Relaxed structures from a DFT study of the aqueous equilibrium [Ru(HO2)(OH)3(H2O)2] ⇌ [Ru(HO2)(OH)4(H2O)]⁻ + H⁺; ligand, in any protonation state: peroxide

They can include metastable forms and fragments. Learned potentials proposed many of the starting structures.

A dissolved species (8 H, 7 O and 1 Ru atoms, triplet), relaxed in B3LYP-D4 in a continuum of water:
16
pbc="F F F"
Ru -0.211 -0.001 0.358
O -1.497 0.702 -0.882
O -0.947 0.981 -2.191
O -0.535 -1.828 -0.239
O 0.414 1.751 0.938
O 1.122 -0.895 1.808
O -1.572 0.005 1.738
O 1.393 0.1 -1.095
H -0.874 1.954 -2.183
H -1.211 -1.868 -0.934
H 1.207 2.023 0.447
H 1.668 -1.617 1.452
H 0.653 -1.273 2.572
H -2.402 0.376 1.396
H 1.843 -0.748 -1.25
H 0.949 0.336 -1.935

A dissolved species (8 H, 7 O and 1 Ru atoms, triplet), relaxed in B3LYP-D4 in a continuum of water:
16
pbc="F F F"
Ru -0.208 0.026 0.233
O -1.496 0.664 -1.041
O -0.929 0.942 -2.341
O -0.5 -1.83 -0.285
O 0.434 1.799 0.722
O 1.123 -0.792 1.728
O -1.669 0.119 1.51
O 1.407 0.103 -1.209
H -0.858 1.915 -2.336
H -1.208 -1.918 -0.943
H -0.181 2.254 1.318
H 1.919 -1.215 1.361
H 0.708 -1.462 2.297
H -1.372 -0.178 2.385
H 1.86 -0.747 -1.343
H 0.97 0.321 -2.057

A dissolved species (8 H, 7 O and 1 Ru atoms, triplet), relaxed in B3LYP-D4 in a continuum of water:
16
pbc="F F F"
Ru 0.008 -0.257 -0.489
O -0.183 -1.614 0.907
O 0.829 -1.509 1.94
O -1.037 -1.373 -1.663
O -0.056 1.168 -1.85
O 1.024 0.986 0.944
O 1.709 -0.91 -1.042
O -1.832 0.588 0.285
H -1.942 1.532 0.076
H 0.655 1.815 -1.713
H 0.53 1.772 1.234
H -1.935 0.508 1.249
H -1.219 -0.878 -2.48
H 1.983 -0.476 -1.869
H 1.135 0.41 1.731
H 0.33 -1.761 2.738

A dissolved species (8 H, 7 O and 1 Ru atoms, singlet), relaxed in B3LYP-D4 in a continuum of water:
16
pbc="F F F"
Ru 0.041 -0.352 0.263
O 1.768 0.236 -0.128
O 2.217 0.07 -1.488
O -0.286 1.86 -0.156
O 0.308 -2.141 0.706
O -0.111 -0.946 -1.669
O -1.847 -0.173 0.484
O 0.335 0.18 2.344
H 1.408 -0.398 -1.882
H 0.255 2.186 -0.895
H -1.209 2.022 -0.415
H 0.238 -2.686 -0.102
H -0.777 -0.414 -2.133
H -2.32 -0.458 -0.318
H -0.391 -0.129 2.912
H 0.371 1.142 2.479

A dissolved species (6 H, 6 O and 1 Ru atoms, singlet), relaxed in B3LYP-D4 in a continuum of water:
13
pbc="F F F"
Ru 0.374 -0.185 0.11
O -1.837 0.436 -1.484
O -1.051 -0.659 -0.931
O 0.862 -2.118 0.366
O 0.017 1.956 -0.087
O 0.203 -0.007 1.942
O 2.024 0.094 -0.675
H -2.66 0.374 -0.961
H 2.482 -0.769 -0.729
H -0.801 2.058 -0.606
H -0.155 2.393 0.765
H 0.198 -2.685 -0.056
H 0.344 -0.887 2.346

A dissolved species (6 H, 6 O and 1 Ru atoms, singlet), relaxed in B3LYP-D4 in a continuum of water:
13
pbc="F F F"
Ru -0.114 -0.134 -0.123
O 2.637 0.005 0.189
O 1.566 -0.799 -0.245
O 0.791 1.609 0.589
O -0.786 0.827 -1.588
O -1.071 -0.471 1.46
O -0.907 -1.925 -0.937
H 0.571 1.862 1.503
H 1.742 1.211 0.588
H -0.565 1.775 -1.515
H -0.931 0.207 2.147
H -1.504 -2.389 -0.323
H -1.43 -1.778 -1.746

A dissolved species (8 H, 7 O and 1 Ru atoms, singlet), relaxed in B3LYP-D4 in a continuum of water:
16
pbc="F F F"
Ru -0.117 -0.186 -0.268
O 0.167 -1.613 -1.348
O 1.429 -2.183 -1.377
O -0.704 -1.056 1.362
O -0.632 1.609 1.046
O -2.131 -0.133 -0.945
O 0.318 1.286 -1.447
O 1.914 -0.321 0.242
H 0.04 -1.323 1.927
H -0.519 1.398 1.987
H -0.045 2.363 0.872
H -2.767 -0.373 -0.248
H -2.403 0.751 -1.249
H 1.271 1.478 -1.415
H 2.097 -0.539 1.172
H 2.083 -1.159 -0.31

A dissolved species with 12 outer waters (32 H, 19 O and 1 Ru atoms, triplet), relaxed in B3LYP-D4 in a continuum of water:
52
pbc="F F F"
Ru -0.35 0.32 0.377
O -1.531 1.104 -0.913
O -0.996 1.177 -2.255
O -0.971 -1.47 -0.116
O 0.493 2.079 0.821
O 0.787 -0.577 1.884
O -1.673 0.615 1.766
O 1.203 0.203 -1.061
H -0.996 2.171 -2.406
H -1.514 -1.436 -0.941
H 1.182 2.259 0.161
H 1.653 -1.061 1.711
H 0.249 -1.024 2.586
H -2.391 1.224 1.483
H 1.749 -0.631 -1.169
H 0.778 0.42 -1.913
O 0.505 -3.551 -1.109
H -0.005 -2.824 -0.67
H 0.121 -3.597 -2.011
O 3.141 -1.621 1.447
H 3.634 -0.774 1.584
H 3.136 -1.775 0.476
O 4.286 0.816 2.005
H 3.518 1.336 2.355
H 4.579 1.301 1.219
O -2.225 -1.367 -2.593
H -1.668 -2.023 -3.066
H -1.834 -0.495 -2.792
O -1.263 4.023 0.351
H -0.578 3.335 0.596
H -1.017 4.831 0.826
O -3.541 2.647 1.096
H -4.028 2.447 0.283
H -2.791 3.219 0.806
O -2 -3.222 1.659
H -2.961 -3.245 1.54
H -1.67 -2.58 0.975
O -1.101 3.829 -2.373
H -0.285 4.253 -2.68
H -1.139 4.011 -1.4
O 2.094 2.131 2.998
H 1.455 2.126 2.236
H 2.247 3.068 3.193
O -1.188 -1.362 3.56
H -1.528 -2.121 3.03
H -1.55 -0.581 3.076
O 2.646 -1.997 -1.241
H 3.207 -2.139 -2.017
H 1.921 -2.688 -1.27
O -0.636 -3.418 -3.684
H -0.013 -3.194 -4.394
H -1.144 -4.171 -4.026

A dissolved species with 12 outer waters (30 H, 18 O and 1 Ru atoms, singlet), relaxed in B3LYP-D4 in a continuum of water:
49
pbc="F F F"
Ru 0.237 -0.633 0.846
O -2.551 -0.395 0.649
O -1.457 -1.308 0.833
O 0.845 -2.576 1.165
O -0.215 1.419 0.507
O 1.007 -0.071 2.44
O 1.234 -0.525 -0.716
H -2.739 -0.465 -0.339
H 1.688 -1.38 -0.922
H -0.747 1.595 -0.327
H -0.707 1.874 1.257
H 0.062 -3.139 1.271
H 1.454 -0.82 2.913
O 2.197 2.72 0.064
H 1.337 2.279 0.257
H 2.191 3.53 0.596
O -1.416 2.662 2.505
H -2.087 2.019 2.832
H -0.661 2.604 3.136
O -1.071 -1.268 -3.629
H -0.584 -2.091 -3.379
H -0.415 -0.545 -3.578
O 2.079 -3.13 -1.046
H 2.969 -3.495 -0.933
H 1.654 -3.088 -0.131
O -1.497 1.918 -1.756
H -2.177 1.219 -1.854
H -0.751 1.605 -2.324
O 2.376 3.065 -2.656
H 2.317 3.022 -1.669
H 1.942 3.897 -2.898
O -2.975 -0.463 -1.941
H -2.295 -0.849 -2.565
H -3.847 -0.705 -2.288
O 0.166 -3.622 -2.934
H 0.554 -4.078 -3.695
H 0.91 -3.508 -2.293
O 2.213 -2.365 3.404
H 1.71 -2.631 2.579
H 1.738 -2.779 4.14
O -3.236 0.675 3.137
H -4.165 0.947 3.194
H -3.148 0.25 2.258
O 0.943 2.26 3.876
H 0.899 2.011 4.811
H 1.019 1.407 3.386
O 0.721 0.88 -2.999
H 1.322 1.663 -3.017
H 0.959 0.408 -2.166

A dissolved species (7 H, 7 O and 1 Ru atoms, charge -1, triplet), relaxed in B3LYP-D4 in a continuum of water:
15
pbc="F F F"
Ru 0.078 0.04 -0.005
O -0.762 0.907 1.536
O -0.109 2.111 2.023
O 1.362 1.509 -0.097
O -1.229 0.915 -1.198
O -1.387 -1.587 0.129
O 0.94 -0.842 -1.573
O 1.18 -1.034 1.225
H 1.995 1.387 -0.822
H 0.62 2.238 1.371
H -1.022 0.691 -2.119
H -2.174 -1.357 -0.395
H -1.714 -1.723 1.035
H 0.456 -1.647 -1.816
H 1.766 -1.609 0.708

A dissolved species (7 H, 7 O and 1 Ru atoms, charge -1, triplet), relaxed in B3LYP-D4 in a continuum of water:
15
pbc="F F F"
Ru -0.04 -0.251 -0.156
O -2.685 0.09 0.893
O -1.893 -0.742 -0.001
O 0.532 -1.403 1.341
O 0.278 -1.743 -1.418
O -0.334 0.978 -1.675
O 2.076 0.257 -0.357
O -0.393 1.255 1.123
H -2.002 0.712 1.26
H 0.403 1.641 1.516
H 2.184 0.956 -1.024
H -0.555 -2.181 -1.656
H 0.437 -0.921 2.178
H 2.6 -0.493 -0.687
H -0.609 1.845 -1.338

A dissolved species (7 H, 7 O and 1 Ru atoms, charge -1, triplet), relaxed in B3LYP-D4 in a continuum of water:
15
pbc="F F F"
Ru -0.072 -0.283 -0.252
O -2.647 0.315 0.85
O -1.939 -0.655 0.029
O 0.526 -1.391 1.273
O 0.082 -1.853 -1.449
O -0.385 0.885 -1.81
O 2.057 0.038 -0.623
O -0.264 1.302 0.965
H -1.906 0.895 1.172
H 0.57 1.619 1.342
H 2.573 -0.492 0.009
H -0.791 -2.229 -1.643
H 0.427 -0.896 2.101
H 2.327 0.959 -0.464
H -0.558 1.788 -1.502

A dissolved species (7 H, 7 O and 1 Ru atoms, charge -1, triplet), relaxed in B3LYP-D4 in a continuum of water:
15
pbc="F F F"
Ru -0.238 -0.085 0.239
O -0.152 -1.833 -0.656
O 1.089 -1.994 -1.403
O 1.616 -0.44 0.848
O -0.278 1.694 1.121
O 0.716 0.823 -1.511
O -1.059 -0.965 1.767
O -1.957 0.273 -0.67
H 1.76 -1.74 -0.733
H -2.303 1.137 -0.395
H -1.233 -0.312 2.465
H 1.068 0.079 -2.038
H 1.973 0.294 1.371
H 0.062 1.261 -2.082
H -1.065 1.808 1.677

A dissolved species (7 H, 7 O and 1 Ru atoms, charge -1, triplet), relaxed in B3LYP-D4 in a continuum of water:
15
pbc="F F F"
Ru 0.343 -0.018 -0.314
O -0.086 -1.937 -0.185
O -0.905 -2.269 0.976
O -0.75 0.378 1.538
O 1.317 -0.441 -1.955
O -1.376 0.266 -1.24
O 0.847 1.887 -0.595
O 1.905 -0.308 0.85
H -1.103 -0.518 1.734
H -1.528 0.94 1.384
H 1.675 0.389 -2.31
H -1.751 -2.525 0.568
H -1.445 1.188 -1.53
H 0.475 2.444 0.106
H 2.385 0.525 0.973

A dissolved species (7 H, 7 O and 1 Ru atoms, charge -1, triplet), relaxed in B3LYP-D4 in a continuum of water:
15
pbc="F F F"
Ru -0.207 0.166 0.342
O -0.604 -1.573 -0.481
O 0.544 -2.094 -1.213
O 1.528 -0.663 0.854
O 0.242 1.906 1.183
O 0.86 0.81 -1.459
O -1.112 -0.367 1.977
O -1.811 0.993 -0.462
H 1.28 -1.861 -0.599
H -2.287 0.339 -0.997
H -1.459 -1.267 1.865
H 1.01 0.03 -2.024
H 2.157 -0.015 1.207
H 0.318 1.417 -1.992
H -0.458 2.178 1.798

A dissolved species (7 H, 7 O and 1 Ru atoms, charge -1, triplet), relaxed in B3LYP-D4 in a continuum of water:
15
pbc="F F F"
Ru -0.339 0.053 0.23
O -0.624 -1.614 -0.772
O 0.593 -2.052 -1.442
O 1.379 -0.768 0.821
O 0.002 1.743 1.212
O 0.782 0.863 -1.457
O -1.348 -0.717 1.701
O -1.932 0.887 -0.592
H 1.27 -1.856 -0.75
H -2.423 0.231 -1.112
H -1.268 -0.141 2.479
H 1.587 1.331 -1.178
H 2.005 -0.105 1.152
H 1.088 0.125 -2.017
H -0.773 2.022 1.724

A dissolved species (5 H, 6 O and 1 Ru atoms, charge -1, singlet), relaxed in B3LYP-D4 in a continuum of water:
12
pbc="F F F"
Ru -0.127 0.124 -0.174
O 0.68 0.216 1.454
O 0.715 -1.024 2.238
O -0.493 -1.908 0.22
O -1.953 0.44 -0.32
O 0.881 -0.311 -1.676
O 0.183 2.113 -0.576
H 1.24 0.521 -2.044
H 0.257 -1.65 1.563
H 0.026 -2.454 -0.391
H 0.664 2.53 0.153
H -2.073 1.403 -0.446

A dissolved species (5 H, 6 O and 1 Ru atoms, charge -1, singlet), relaxed in B3LYP-D4 in a continuum of water:
12
pbc="F F F"
Ru -0.106 -0.036 -0.239
O 0.011 -1.037 1.269
O 1.038 -0.713 2.202
O 0.914 -0.552 -1.731
O -1.674 -1.094 -0.963
O 1.606 1.079 0.529
O -1.16 1.519 -0.194
H 0.378 -1.168 -2.265
H -1.924 -1.777 -0.323
H 1.616 0.516 1.381
H 1.37 1.983 0.795
H -2.069 1.28 -0.461

A dissolved species (7 H, 7 O and 1 Ru atoms, charge -1, singlet), relaxed in B3LYP-D4 in a continuum of water:
15
pbc="F F F"
Ru 0.132 -0.06 0.184
O 1.458 -2.358 0.961
O 1.337 -0.978 1.178
O -1.483 -0.283 1.231
O 1.18 0.41 -1.376
O -0.346 -1.963 -0.782
O -1.386 1.179 -1.033
O 0.589 1.683 1.132
H -1.59 0.489 1.814
H 1.533 1.309 -1.267
H -0.032 -1.991 -1.701
H 0.356 -2.441 -0.227
H -0.968 1.963 -1.427
H -2.083 1.523 -0.451
H 1.303 1.517 1.765

A dissolved species (7 H, 7 O and 1 Ru atoms, charge -1, singlet), relaxed in B3LYP-D4 in a continuum of water:
15
pbc="F F F"
Ru -0.284 0.146 -0.091
O -2.762 -0.456 1.053
O -2.103 0.295 0.002
O -0.402 -1.106 1.593
O -0.049 -1.426 -1.163
O -0.342 1.416 -1.709
O 1.977 0.074 -0.324
O 0.331 1.494 1.126
H -1.932 -0.899 1.476
H 0.312 1.127 2.028
H 2.336 0.948 -0.096
H 0.233 -1.173 -2.06
H -0.141 -2.006 1.342
H 2.261 -0.097 -1.238
H 0.565 1.662 -1.939

A dissolved species (5 H, 6 O and 1 Ru atoms, charge -1, singlet), relaxed in B3LYP-D4 in a continuum of water:
12
pbc="F F F"
Ru -0.009 0.37 0.324
O 0.873 -1.032 1.071
O 0.747 -2.338 0.42
O -0.775 -1.002 -1.059
O -1.777 0.717 0.804
O 0.854 1.37 -0.997
O 0.594 1.69 1.773
H 0.12 -2.066 -0.347
H -0.512 -0.804 -1.972
H -2.361 0.202 0.214
H 0.711 1.005 -1.89
H 1.535 1.887 1.659

A dissolved species (7 H, 7 O and 1 Ru atoms, charge -1, singlet), relaxed in B3LYP-D4 in a continuum of water:
15
pbc="F F F"
Ru -0.359 -0.329 0.053
O -0.128 0.774 1.54
O 0.977 0.45 2.423
O -1.196 -1.845 0.791
O -2.221 0.402 -0.391
O 1.459 -1.207 0.617
O -0.022 -0.911 -1.746
O 0.575 1.544 -0.863
H 1.411 -0.295 1.861
H -0.507 -2.463 1.098
H -2.126 1.27 -0.809
H 2.16 -0.945 0.002
H -0.615 -0.447 -2.363
H 0.251 2.343 -0.414
H 0.341 1.661 -1.798

A dissolved species (7 H, 7 O and 1 Ru atoms, charge -1, singlet), relaxed in B3LYP-D4 in a continuum of water:
15
pbc="F F F"
Ru 0.215 -0.423 0.093
O -0.931 0.136 1.436
O -2.293 0.3 1.096
O 0.179 -2.299 0.271
O -1.568 -0.552 -1.157
O 1.839 -0.355 1.317
O 1.407 -0.221 -1.431
O 0.259 1.849 -0.184
H 0.908 -2.556 0.866
H -2.147 -0.196 -0.387
H -1.586 0.128 -1.85
H 1.549 -0.07 2.196
H 2.308 -0.029 -1.12
H 0.479 2.047 -1.109
H -0.619 2.24 -0.037

A dissolved species with 12 outer waters (31 H, 19 O and 1 Ru atoms, charge -1, triplet), relaxed in B3LYP-D4 in a continuum of water:
51
pbc="F F F"
Ru 0.502 -0.48 -0.338
O -0.035 0.894 0.937
O 0.925 1.947 1.182
O 1.949 0.693 -0.932
O -0.812 0.216 -1.622
O -1.055 -1.747 0.454
O 1.045 -1.898 -1.674
O 1.703 -1.315 1.021
H 2.681 0.164 -1.316
H 1.597 1.783 0.475
H -0.666 -0.15 -2.52
H -1.927 -1.39 0.127
H -1.135 -1.667 1.455
H 0.613 -2.75 -1.468
H 2.633 -1.161 0.79
O -3.192 -0.345 -0.416
H -3.132 0.217 0.392
H -2.473 0 -0.998
O -1.044 2.89 -2.057
H -1.054 1.919 -1.858
H -0.106 3.032 -2.322
O -0.32 -4.261 -0.553
H 0.427 -4.341 0.085
H -0.799 -3.483 -0.201
O -3.099 3.749 1.884
H -2.265 3.907 1.367
H -2.971 4.226 2.718
O -1.426 -1.363 3.049
H -1.921 -0.527 2.931
H -0.523 -1.088 3.346
O 1.7 2.856 -2.552
H 2.193 3.566 -2.115
H 1.797 2.071 -1.952
O 1.742 -4.005 1.299
H 1.456 -4.202 2.204
H 1.708 -3.014 1.228
O -2.56 1.03 1.93
H -1.632 1.097 1.602
H -2.85 1.967 2.023
O -0.818 4.034 0.426
H -0.984 3.671 -0.481
H -0.156 3.407 0.788
O 0.121 -1.045 -4.013
H 0.527 -1.476 -3.208
H -0.483 -1.71 -4.377
O 3.636 -1.405 -1.909
H 2.7 -1.751 -1.882
H 3.865 -1.363 -2.849
O 1.186 -0.73 3.576
H 1.298 0.225 3.7
H 1.432 -0.895 2.623

A dissolved species with 12 outer waters (31 H, 19 O and 1 Ru atoms, charge -1, triplet), relaxed in B3LYP-D4 in a continuum of water:
51
pbc="F F F"
Ru -0.01 0.138 0.744
O -1.122 0.9 2.14
O -0.7 2.199 2.623
O 1.282 1.603 1.053
O -1.027 1.163 -0.622
O -1.455 -1.444 0.514
O 1.144 -0.669 -0.715
O 0.885 -0.998 2.067
H 2.193 1.266 0.938
H 0.213 2.273 2.233
H -0.792 0.871 -1.519
H -2.273 -1.075 0.095
H -1.756 -1.776 1.411
H 1.105 -1.652 -0.701
H 1.44 -1.674 1.648
O 0.959 -3.488 -0.715
H 1.759 -3.907 -1.064
H 0.287 -3.579 -1.434
O -3.471 0.026 -0.579
H -2.673 0.61 -0.666
H -3.711 -0.209 -1.488
O 0.796 0.795 -4.741
H 1.349 1.046 -3.954
H 1.406 0.353 -5.35
O -0.568 -0.788 -2.902
H 0.102 -0.755 -2.178
H -0.139 -0.333 -3.661
O 2.149 1.299 -2.453
H 1.826 0.578 -1.866
H 1.892 2.128 -1.984
O -0.605 1.289 5.252
H -0.584 1.716 4.364
H 0.169 1.64 5.716
O -1.353 3.818 -0.836
H -1.84 3.96 -1.661
H -1.299 2.829 -0.735
O -0.981 -3.462 -2.676
H -0.751 -3.936 -3.489
H -0.866 -2.501 -2.893
O -0.261 -1.384 4.458
H 0.247 -1.257 3.614
H -0.395 -0.469 4.796
O 1.452 3.501 -0.886
H 1.385 2.852 -0.138
H 0.519 3.777 -1.014
O -2.326 -2.227 2.912
H -2.401 -3.188 3.014
H -1.63 -1.946 3.565
O 3.587 -0.008 0.303
H 2.76 -0.337 -0.136
H 4.079 0.435 -0.404
